Relaxed structures: PtGa with Ni on 1 of 12 Pt sites and Al on 4 of 12 Ga sites

The cell and atoms relaxed within their starting symmetry. The learned potential PET-MAD chose the sites of any additives.

The crystal (Al4Ga8NiPt11), relaxed in r2SCAN:
24
Lattice="6.9085 -0.0007 -0.0006 -3.4549 5.982 0.0005 -0.0007 0.0003 8.4583" pbc="T T T"
Pt 3.468 3.968 0.557
Al 3.458 0.008 0.795
Pt 5.852 0.597 1.693
Pt 1.744 1.763 1.691
Pt -0.677 3.596 1.691
Al 4.11 2.377 2.544
Ga 1.755 4.246 2.606
Ga -2.39 5.357 2.565
Pt 3.49 0.02 3.386
Ga -0.027 1.955 3.617
Pt 2.44 2.619 4.501
Pt -1.769 3.837 4.498
Ni 2.711 5.562 4.524
Ga 4.553 1.333 5.349
Ga 1.678 0.263 5.372
Ga 0.667 4.374 5.361
Pt -0.026 1.973 6.193
Ga 3.437 4.033 6.402
Pt 2.781 1.589 7.334
Pt 1.749 5.79 7.329
Pt -1.035 4.586 7.351
Al 0.658 0.369 8.197
Al 5.185 2.235 8.201
Ga 1.076 3.347 8.199
